Relaxed crystal structures

Cu2MnSiS4 (Pmn21), relaxed in r2SCAN+rVV10:
{"group": "Pmn2_1", "cell": {"a": 7.461, "b": 6.347, "c": 6.141}, "sites": [["Cu", "4b", 0.2484, 0.1768, 0], ["Mn", "2a", 0, 0.3436, 0.4908], ["Si", "2a", 0, 0.6763, 0.9903], ["S", "2a", 0, 0.3559, 0.8828], ["S", "2a", 0, 0.6906, 0.3388], ["S", "4b", 0.2317, 0.837, 0.8688]]}

CuCo2S4 (Fd-3m), relaxed in r2SCAN+rVV10:
{"group": "Fd-3m", "origin": 2, "cell": {"a": 9.394}, "sites": [["Cu", "8a", 0.125, 0.125, 0.125], ["Co", "16d", 0.5, 0.5, 0.5], ["S", "32e", 0.2619, 0.2619, 0.2619]]}

CuNiS4 (P21/c), relaxed in r2SCAN+rVV10:
{"group": "P2_1/c", "cell": {"a": 5.714, "b": 5.692, "c": 5.693, "beta": 90.35}, "sites": [["Cu", "2a", 0, 0, 0], ["Ni", "2d", 0.5, 0, 0.5], ["S", "4e", 0.4007, 0.3927, 0.393], ["S", "4e", 0.1066, 0.6014, 0.8986]]}

CuSeS (P213), relaxed in r2SCAN+rVV10:
{"group": "P2_13", "cell": {"a": 5.93}, "sites": [["Cu", "4a", 0.9878, 0.9878, 0.9878], ["S", "4a", 0.3963, 0.3963, 0.3963], ["Se", "4a", 0.6091, 0.6091, 0.6091]]}

Cu5Se2S10 (P2/m), relaxed in r2SCAN+rVV10:
{"group": "P2/m", "cell": {"a": 4.725, "b": 10.715, "c": 5.824, "beta": 90.24}, "sites": [["Cu", "2i", 0, 0.331, 0], ["Cu", "2l", 0.5, 0.1732, 0.5], ["Cu", "1h", 0.5, 0.5, 0.5], ["Se", "2m", 0.1765, 0, 0.3687], ["S", "4o", 0.1705, 0.3354, 0.3956], ["S", "4o", 0.3337, 0.1773, 0.8932], ["S", "2n", 0.3282, 0.5, 0.8962]]}

Cu2SeS4 (P21), relaxed in r2SCAN+rVV10:
{"group": "P2_1", "cell": {"a": 8.151, "b": 5.167, "c": 7.022, "beta": 87.36}, "sites": [["Cu", "2a", 0.1153, 0.561, 0.1161], ["Cu", "2a", 0.1257, 0.9346, 0.616], ["S", "2a", 0.1426, 0.9164, 0.9389], ["S", "2a", 0.141, 0.5738, 0.4377], ["S", "2a", 0.2913, 0.2485, 1.0147], ["S", "2a", 0.2872, 0.2625, 0.5174], ["Se", "2a", 0.4479, 0.1642, 0.2453]]}

Cu2S5 (P21), relaxed in r2SCAN+rVV10:
{"group": "P2_1", "cell": {"a": 7.864, "b": 5.233, "c": 6.897, "beta": 87.5}, "sites": [["Cu", "2a", 0.1193, 0.561, 0.1158], ["Cu", "2a", 0.1341, 0.9258, 0.615], ["S", "2a", 0.1466, 0.9187, 0.9445], ["S", "2a", 0.1436, 0.5613, 0.4439], ["S", "2a", 0.3024, 0.248, 1.0203], ["S", "2a", 0.2989, 0.2507, 0.5105], ["S", "2a", 0.4472, 0.1804, 0.2451]]}

Cu2AsS6 (Pnnm), relaxed in r2SCAN+rVV10:
{"group": "Pnnm", "cell": {"a": 4.81, "b": 5.962, "c": 11.068}, "sites": [["Cu", "4e", 0, 0, 0.3332], ["As", "2a", 0, 0, 0], ["S", "4g", 0.1839, 0.4095, 0], ["S", "8h", 0.1639, 0.3904, 0.3251]]}

Cu5Se2S10 (P2/m), relaxed in r2SCAN+rVV10:
{"group": "P2/m", "cell": {"a": 4.76, "b": 10.45, "c": 5.926, "beta": 89.83}, "sites": [["Cu", "2i", 0, 0.3126, 0], ["Cu", "2l", 0.5, 0.1616, 0.5], ["Cu", "1h", 0.5, 0.5, 0.5], ["S", "2m", 0.1651, 0, 0.3956], ["S", "4o", 0.17, 0.3254, 0.3962], ["S", "4o", 0.3376, 0.1609, 0.8948], ["Se", "2n", 0.3082, 0.5, 0.8834]]}

CuNi2S4 (Fd-3m), relaxed in r2SCAN+rVV10:
{"group": "Fd-3m", "origin": 2, "cell": {"a": 9.509}, "sites": [["Cu", "8a", 0.125, 0.125, 0.125], ["Ni", "16d", 0.5, 0.5, 0.5], ["S", "32e", 0.2607, 0.2607, 0.2607]]}
